Relaxed surfaces of GeAs (R-3m)

Miller indices refer to the conventional cell with roughly a = 3.8 Å, c = 41.2 Å. A slab's termination, or an adsorbate's site, needn't be the most stable one. Unless it was free, the lattice is the bulk crystal's, which may come from another functional.

A (0001) slab (4 As and 4 Ge atoms), relaxed in r2SCAN:
8
Lattice="3.7997 0 0 -1.8998 3.2906 0 0 0 25.7375" pbc="T T F"
As 0 0 6.959
Ge 0 2.194 8.06
As 1.9 1.097 10.513
Ge 0 0 11.636
Ge 0 0 14.102
As 0 2.194 15.224
Ge 1.9 1.097 17.678
As 0 0 18.778
